Relaxed crystal structures

Sr11Re4O24 (I41/a), relaxed in r2SCAN:
{"group": "I4_1/a", "origin": 2, "cell": {"a": 11.65, "c": 16.222}, "sites": [["Sr", "4a", 0, 0.25, 0.125], ["Sr", "8e", 0, 0.25, 0.3638], ["Sr", "16f", 0.0234, 0.0371, 0.7168], ["Sr", "16f", 0.2036, 0.0143, 0.1384], ["Re", "8c", 0, 0, 0], ["Re", "8d", 0, 0, 0.5], ["O", "16f", 0.0124, 0.4715, 0.118], ["O", "16f", 0.079, 0.4233, 0.5844], ["O", "16f", 0.0942, 0.1274, 0.4774], ["O", "16f", 0.1048, 0.4397, 0.4234], ["O", "16f", 0.1107, 0.1148, 0.9949], ["O", "16f", 0.1221, 0.3858, 0.9788]]}

SrPa2O6 (P3112), relaxed in r2SCAN:
{"group": "P3_112", "cell": {"a": 6.669, "c": 9.532}, "sites": [["Sr", "3a", 0.1066, 0.8934, "1/3"], ["Pa", "3a", 0.4403, 0.5597, "1/3"], ["Pa", "3a", 0.7763, 0.2237, "1/3"], ["O", "6c", 0.1085, 0.8546, 0.596], ["O", "6c", 0.4529, 0.5638, 0.5738], ["O", "6c", 0.7576, 0.2232, 0.5791]]}

SrU2O6 (P3112), relaxed in r2SCAN:
{"group": "P3_112", "cell": {"a": 6.706, "c": 9.342}, "sites": [["Sr", "3a", 0.1053, 0.8947, "1/3"], ["U", "3a", 0.442, 0.558, "1/3"], ["U", "3a", 0.7727, 0.2273, "1/3"], ["O", "6c", 0.102, 0.8439, 0.6044], ["O", "6c", 0.4451, 0.5515, 0.5609], ["O", "6c", 0.7666, 0.2339, 0.5853]]}

SrU2O6 (P3112), no spin, relaxed in r2SCAN:
{"group": "P3_112", "cell": {"a": 6.648, "c": 9.321}, "sites": [["Sr", "3a", 0.1061, 0.8939, "1/3"], ["U", "3a", 0.4378, 0.5622, "1/3"], ["U", "3a", 0.7732, 0.2268, "1/3"], ["O", "6c", 0.1108, 0.8537, 0.6014], ["O", "6c", 0.4499, 0.5601, 0.5707], ["O", "6c", 0.7598, 0.2262, 0.5794]]}

SrPu2O6 (P3112), relaxed in r2SCAN:
{"group": "P3_112", "cell": {"a": 6.674, "c": 9.233}, "sites": [["Sr", "3a", 0.1054, 0.8946, "1/3"], ["Pu", "3a", 0.4407, 0.5593, "1/3"], ["Pu", "3a", 0.7732, 0.2268, "1/3"], ["O", "6c", 0.1041, 0.8459, 0.6035], ["O", "6c", 0.4482, 0.5564, 0.5651], ["O", "6c", 0.7626, 0.2289, 0.5818]]}

SrPa2O6 (C2/c), relaxed in r2SCAN:
{"group": "C2/c", "cell": {"a": 6.616, "b": 11.738, "c": 6.693, "beta": 109.33}, "sites": [["Sr", "4e", 0, 0.0791, 0.25], ["Pa", "4e", 0, 0.4128, 0.25], ["Pa", "4e", 0, 0.7487, 0.25], ["O", "8f", 0.1542, 0.0963, 0.6482], ["O", "8f", 0.0953, 0.4138, 0.6134], ["O", "8f", 0.126, 0.7496, 0.6127]]}

SrNp2O6 (C2/c), relaxed in r2SCAN:
{"group": "C2/c", "cell": {"a": 6.758, "b": 12.263, "c": 6.328, "beta": 110.81}, "sites": [["Sr", "4e", 0, 0.0761, 0.25], ["Np", "4e", 0, 0.4155, 0.25], ["Np", "4e", 0, 0.7512, 0.25], ["O", "8f", 0.1744, 0.0943, 0.678], ["O", "8f", 0.0965, 0.4118, 0.6089], ["O", "8f", 0.1094, 0.7585, 0.5915]]}

SrPa2O6 (C2/c), relaxed in HSE06:
{"group": "C2/c", "cell": {"a": 6.58, "b": 11.706, "c": 6.664, "beta": 109.4}, "sites": [["Sr", "4e", 0, 0.0789, 0.25], ["Pa", "4e", 0, 0.4125, 0.25], ["Pa", "4e", 0, 0.748, 0.25], ["O", "8f", 0.1561, 0.0967, 0.6497], ["O", "8f", 0.0941, 0.4135, 0.6129], ["O", "8f", 0.1259, 0.7502, 0.6119]]}

SrPa2O6 (P-3m1), relaxed in HSE06:
{"group": "P-3m1", "cell": {"a": 3.915, "c": 9.402}, "sites": [["Sr", "1a", 0, 0, 0], ["Pa", "2d", "1/3", "2/3", 0.3355], ["O", "2c", 0, 0, 0.289], ["O", "2d", "1/3", "2/3", 0.1222], ["O", "2d", "1/3", "2/3", 0.5761]]}

SrMnO3 (P63/mmc), relaxed in r2SCAN:
{"group": "P6_3/mmc", "cell": {"a": 5.44, "c": 9.042}, "sites": [["Sr", "2a", 0, 0, 0], ["Sr", "2c", "1/3", "2/3", 0.25], ["Mn", "4f", "1/3", "2/3", 0.6131], ["O", "6g", 0.5, 0, 0], ["O", "6h", 0.819, 0.638, 0.25]]}

SrPa2O6 (Pnma), relaxed in r2SCAN:
{"group": "Pnma", "cell": {"a": 12.373, "b": 8.188, "c": 5.779}, "sites": [["Sr", "4c", 0.0424, 0.25, 0.5417], ["Pa", "8d", 0.1406, 0.9965, 0.0509], ["O", "8d", 0.9825, 0.0388, 0.2224], ["O", "8d", 0.2077, 0.0643, 0.3836], ["O", "4c", 0.1431, 0.25, 0.9332], ["O", "4c", 0.1173, 0.75, 0.171]]}

SrPa2O6 (C2/m), relaxed in r2SCAN:
{"group": "C2/m", "cell": {"a": 6.72, "b": 11.638, "c": 6.71, "beta": 109.49}, "sites": [["Sr", "4g", 0, 0.3333, 0], ["Pa", "2a", 0, 0, 0], ["Pa", "2d", 0, 0.5, 0.5], ["Pa", "4h", 0, 0.1663, 0.5], ["O", "4i", 0.1332, 0, 0.4026], ["O", "8j", 0.1346, 0.334, 0.4022], ["O", "4i", 0.353, 0, 0.1522], ["O", "8j", 0.8996, 0.1516, 0.1525]]}

SrPa2O6 (Fddd), relaxed in r2SCAN:
{"group": "Fddd", "origin": 2, "cell": {"a": 7.719, "b": 10.961, "c": 23.334}, "sites": [["Sr", "16g", 0.125, 0.125, 0.7081], ["Pa", "16g", 0.125, 0.125, 0.042], ["Pa", "16g", 0.125, 0.125, 0.874], ["O", "16f", 0.125, 0.2417, 0.125], ["O", "16f", 0.125, 0.774, 0.125], ["O", "32h", 0.3522, 0.2591, 0.044], ["O", "32h", 0.3493, 0.2482, 0.2031]]}
